Relaxed structures: Pm-3m CoAl(100) on R-3m Sb(0001)

15 cells of CoAl(100) on 7 of Sb(0001), with [041] along [41-50]; the film is strained by −0.4% and −4.1% in the plane and +2.0% along its normal. The learned potential PET-MAD placed the film on the substrate, for up to three pairs of terminations. DFT then relaxed up to 6 Å on each side of the interface, with the rest of the substrate held and the rest of the film rigid, and the same atoms of each slab alone.

The interface (75 Al, 75 Co and 56 Sb atoms), relaxed in r2SCAN+rVV10:
206
Lattice="-2.1648 11.2488 0 -8.6593 -7.4992 0 0 0 40.96" pbc="T T F"
Sb -8.659 -7.494 6.62
Sb -6.494 -3.744 6.62
Sb -8.659 0.005 6.62
Sb -4.329 0.005 6.62
Sb -6.494 3.755 6.62
Sb -2.164 3.755 6.62
Sb -4.329 7.504 6.62
Sb -8.656 -2.495 8.122
Sb -4.327 -2.495 8.122
Sb -6.492 1.255 8.122
Sb -2.162 1.255 8.122
Sb -8.656 5.004 8.122
Sb -4.327 5.004 8.122
Sb -2.162 8.754 8.122
Sb -8.654 -4.996 10.441
Sb -6.49 -1.246 10.441
Sb -2.16 -1.246 10.441
Sb -8.654 2.503 10.441
Sb -4.325 2.503 10.441
Sb -6.49 6.253 10.441
Sb -2.16 6.253 10.441
Sb -6.495 -3.75 11.931
Sb -8.659 0 11.931
Sb -4.33 0 11.931
Sb 0 0 11.931
Sb -6.495 3.75 11.931
Sb -2.165 3.75 11.931
Sb -4.33 7.499 11.931
Sb -8.659 -2.5 14.193
Sb -4.33 -2.5 14.193
Sb -6.495 1.25 14.193
Sb -2.165 1.25 14.193
Sb -8.659 5 14.193
Sb -4.33 5 14.193
Sb -2.165 8.749 14.193
Sb -8.586 2.526 15.714
Sb -8.661 -5.086 15.767
Sb -2.238 -1.251 15.783
Sb -6.58 -1.204 15.811
Sb -4.395 2.515 15.782
Sb -6.479 6.16 15.758
Sb -2.115 6.316 15.78
Sb -10.735 3.507 17.589
Sb -8.576 0.113 17.744
Sb -4.191 0.208 17.723
Sb -6.508 3.759 17.748
Sb -4.541 7.565 17.693
Sb -1.83 0.701 19.488
Sb -6.843 -4.419 19.71
Sb -3.973 -1.988 19.796
Sb -5.838 5.97 19.817
Sb -9.205 -1.673 19.94
Sb -6.341 0.853 19.883
Sb -3.532 3.426 19.882
Sb -8.852 3.64 19.867
Sb -2.887 8.708 19.868
Co -8.02 -5.943 21.41
Co -5.157 -3.478 21.404
Co -2.255 -0.947 21.36
Co -7.93 -3.156 21.507
Co -5.08 -0.642 21.542
Co -2.17 1.88 21.53
Co -4.896 2.089 21.544
Co -7.608 2.307 21.542
Co -2.003 4.588 21.539
Co -7.507 5.102 21.471
Co -4.619 7.598 21.468
Co -7.754 -0.427 21.564
Co -10.344 2.564 21.56
Co -4.721 4.822 21.6
Co -1.824 7.295 21.554
Al -6.627 -4.681 22.901
Al -3.731 -2.169 22.897
Al -6.466 -1.943 22.898
Al -0.835 0.333 22.876
Al -3.583 0.576 22.878
Al -9.057 1.074 22.923
Al -0.681 3.074 22.887
Al -6.192 3.581 22.915
Al -8.923 3.842 22.946
Al -3.293 6.09 22.921
Al -6.046 6.338 22.939
Al -3.159 8.825 22.936
Al -9.2 -1.673 22.988
Al -6.326 0.835 22.991
Al -3.441 3.327 22.975
Co -8.061 -5.919 24.39
Co -5.17 -3.422 24.378
Co -7.906 -3.18 24.394
Co -2.285 -0.918 24.365
Co -5.017 -0.679 24.389
Co -7.762 -0.423 24.421
Co -2.134 1.822 24.378
Co -4.88 2.078 24.415
Co -7.625 2.336 24.41
Co -10.37 2.581 24.393
Co -1.992 4.576 24.406
Co -4.74 4.833 24.403
Co -7.485 5.085 24.391
Co -1.854 7.331 24.403
Co -4.598 7.586 24.394
Al -6.613 -4.671 25.818
Al -3.726 -2.169 25.816
Al -6.465 -1.924 25.819
Al -9.209 -1.673 25.83
Al -0.841 0.328 25.814
Al -3.579 0.577 25.814
Al -6.321 0.827 25.832
Al -9.068 1.081 25.823
Al -0.695 3.075 25.817
Al -3.436 3.328 25.827
Al -6.181 3.583 25.823
Al -8.926 3.833 25.823
Al -3.295 6.08 25.822
Al -6.037 6.332 25.822
Al -3.152 8.832 25.821
Co -8.056 -5.92 27.267
Co -5.17 -3.42 27.267
Co -7.912 -3.17 27.267
Co -2.283 -0.92 27.267
Co -5.025 -0.67 27.267
Co -7.767 -0.42 27.267
Co -2.139 1.829 27.267
Co -4.881 2.079 27.267
Co -7.623 2.329 27.267
Co -10.365 2.579 27.267
Co -1.994 4.579 27.267
Co -4.737 4.829 27.267
Co -7.479 5.079 27.267
Co -1.85 7.329 27.267
Co -4.592 7.579 27.267
Al -6.613 -4.67 28.703
Al -3.726 -2.17 28.703
Al -6.468 -1.92 28.703
Al -9.211 -1.67 28.703
Al -0.84 0.33 28.703
Al -3.582 0.58 28.703
Al -6.324 0.829 28.703
Al -9.066 1.079 28.703
Al -0.696 3.079 28.703
Al -3.438 3.329 28.703
Al -6.18 3.579 28.703
Al -8.922 3.829 28.703
Al -3.293 6.079 28.703
Al -6.035 6.329 28.703
Al -3.149 8.829 28.703
Co -8.055 -5.92 30.126
Co -5.168 -3.42 30.126
Co -7.911 -3.17 30.126
Co -2.282 -0.92 30.126
Co -5.024 -0.67 30.126
Co -7.766 -0.42 30.126
Co -2.138 1.83 30.126
Co -4.88 2.08 30.126
Co -7.622 2.33 30.126
Co -10.364 2.58 30.126
Co -1.993 4.579 30.126
Co -4.736 4.829 30.126
Co -7.478 5.079 30.126
Co -1.849 7.329 30.126
Co -4.591 7.579 30.126
Al -6.614 -4.67 31.553
Al -3.727 -2.171 31.553
Al -6.469 -1.92 31.553
Al -9.211 -1.671 31.553
Al -0.841 0.329 31.553
Al -3.583 0.579 31.553
Al -6.325 0.829 31.553
Al -9.067 1.079 31.553
Al -0.696 3.079 31.553
Al -3.438 3.329 31.553
Al -6.181 3.579 31.553
Al -8.923 3.829 31.553
Al -3.294 6.079 31.553
Al -6.036 6.329 31.553
Al -3.15 8.828 31.553
Co -8.056 -5.92 33.029
Co -5.17 -3.42 33.029
Co -7.912 -3.17 33.029
Co -2.283 -0.92 33.029
Co -5.026 -0.67 33.029
Co -7.768 -0.42 33.029
Co -2.139 1.83 33.029
Co -4.881 2.079 33.029
Co -7.623 2.329 33.029
Co -10.366 2.579 33.029
Co -1.995 4.579 33.029
Co -4.737 4.829 33.029
Co -7.479 5.079 33.029
Co -1.851 7.329 33.029
Co -4.593 7.579 33.029
Al -6.613 -4.668 34.403
Al -3.727 -2.168 34.403
Al -6.469 -1.918 34.403
Al -9.211 -1.668 34.403
Al -0.84 0.331 34.403
Al -3.582 0.581 34.403
Al -6.325 0.831 34.403
Al -9.067 1.081 34.403
Al -0.696 3.081 34.403
Al -3.438 3.331 34.403
Al -6.18 3.581 34.403
Al -8.922 3.831 34.403
Al -3.294 6.081 34.403
Al -6.036 6.331 34.403
Al -3.15 8.83 34.403

The strained slab of Pm-3m CoAl(100) alone (75 Al and 75 Co atoms), relaxed in r2SCAN+rVV10:
150
Lattice="-2.1648 11.2488 0 -8.6593 -7.4992 0 0 0 25.92" pbc="T T F"
Co -8.035 -5.912 6.536
Co -5.148 -3.411 6.536
Co -7.892 -3.16 6.536
Co -2.263 -0.912 6.536
Co -5.005 -0.661 6.536
Co -7.747 -0.413 6.536
Co -2.119 1.838 6.536
Co -4.86 2.087 6.536
Co -7.604 2.34 6.536
Co -10.344 2.589 6.537
Co -1.973 4.588 6.536
Co -4.717 4.839 6.536
Co -7.459 5.087 6.537
Co -1.83 7.338 6.536
Co -4.573 7.588 6.537
Al -6.593 -4.661 7.854
Al -3.706 -2.161 7.856
Al -6.448 -1.912 7.855
Al -9.191 -1.661 7.856
Al -0.82 0.338 7.855
Al -3.562 0.588 7.856
Al -6.304 0.839 7.855
Al -9.046 1.088 7.855
Al -0.675 3.088 7.855
Al -3.418 3.339 7.855
Al -6.159 3.588 7.855
Al -8.902 3.838 7.856
Al -3.273 6.088 7.855
Al -6.016 6.338 7.856
Al -3.129 8.838 7.855
Co -8.036 -5.911 9.337
Co -5.149 -3.411 9.337
Co -7.892 -3.161 9.337
Co -2.263 -0.912 9.337
Co -5.005 -0.661 9.337
Co -7.747 -0.412 9.337
Co -2.119 1.838 9.337
Co -4.861 2.088 9.337
Co -7.603 2.338 9.337
Co -10.345 2.588 9.337
Co -1.974 4.588 9.337
Co -4.716 4.838 9.337
Co -7.458 5.088 9.337
Co -1.83 7.338 9.337
Co -4.572 7.588 9.337
Al -6.593 -4.661 10.751
Al -3.706 -2.161 10.751
Al -6.448 -1.911 10.751
Al -9.19 -1.661 10.751
Al -0.82 0.338 10.751
Al -3.562 0.588 10.751
Al -6.304 0.838 10.751
Al -9.046 1.088 10.751
Al -0.675 3.088 10.751
Al -3.417 3.338 10.751
Al -6.16 3.588 10.751
Al -8.902 3.838 10.751
Al -3.273 6.088 10.75
Al -6.015 6.338 10.751
Al -3.129 8.837 10.751
Co -8.036 -5.911 12.193
Co -5.149 -3.411 12.193
Co -7.891 -3.161 12.193
Co -2.263 -0.911 12.193
Co -5.005 -0.662 12.193
Co -7.747 -0.412 12.193
Co -2.119 1.838 12.193
Co -4.861 2.088 12.193
Co -7.603 2.338 12.193
Co -10.345 2.588 12.193
Co -1.974 4.588 12.193
Co -4.716 4.838 12.193
Co -7.458 5.088 12.193
Co -1.83 7.338 12.193
Co -4.572 7.588 12.193
Al -6.593 -4.661 13.629
Al -3.706 -2.161 13.629
Al -6.448 -1.911 13.629
Al -9.19 -1.661 13.629
Al -0.82 0.338 13.629
Al -3.562 0.588 13.629
Al -6.304 0.838 13.629
Al -9.046 1.088 13.629
Al -0.675 3.088 13.629
Al -3.417 3.338 13.629
Al -6.16 3.588 13.629
Al -8.902 3.838 13.629
Al -3.273 6.088 13.629
Al -6.015 6.338 13.629
Al -3.129 8.837 13.629
Co -8.035 -5.911 15.053
Co -5.148 -3.411 15.053
Co -7.89 -3.161 15.053
Co -2.262 -0.911 15.053
Co -5.004 -0.661 15.053
Co -7.746 -0.411 15.053
Co -2.118 1.838 15.053
Co -4.86 2.088 15.053
Co -7.602 2.338 15.053
Co -10.344 2.588 15.053
Co -1.973 4.588 15.053
Co -4.715 4.838 15.053
Co -7.457 5.088 15.053
Co -1.829 7.338 15.053
Co -4.571 7.588 15.053
Al -6.593 -4.661 16.48
Al -3.707 -2.162 16.48
Al -6.449 -1.912 16.48
Al -9.191 -1.662 16.48
Al -0.82 0.338 16.48
Al -3.562 0.588 16.48
Al -6.304 0.838 16.48
Al -9.047 1.088 16.48
Al -0.676 3.088 16.48
Al -3.418 3.338 16.48
Al -6.16 3.588 16.48
Al -8.902 3.838 16.48
Al -3.274 6.087 16.48
Al -6.016 6.337 16.48
Al -3.129 8.837 16.48
Co -8.036 -5.911 17.956
Co -5.15 -3.411 17.956
Co -7.892 -3.161 17.956
Co -2.263 -0.911 17.956
Co -5.005 -0.661 17.956
Co -7.747 -0.412 17.956
Co -2.119 1.838 17.956
Co -4.861 2.088 17.956
Co -7.603 2.338 17.956
Co -10.345 2.588 17.956
Co -1.974 4.588 17.956
Co -4.717 4.838 17.956
Co -7.459 5.088 17.956
Co -1.83 7.338 17.956
Co -4.572 7.588 17.956
Al -6.593 -4.659 19.33
Al -3.707 -2.16 19.33
Al -6.449 -1.91 19.33
Al -9.191 -1.66 19.33
Al -0.82 0.34 19.33
Al -3.562 0.59 19.33
Al -6.304 0.84 19.33
Al -9.046 1.09 19.33
Al -0.676 3.09 19.33
Al -3.418 3.34 19.33
Al -6.16 3.59 19.33
Al -8.902 3.84 19.33
Al -3.274 6.09 19.33
Al -6.016 6.34 19.33
Al -3.129 8.839 19.33
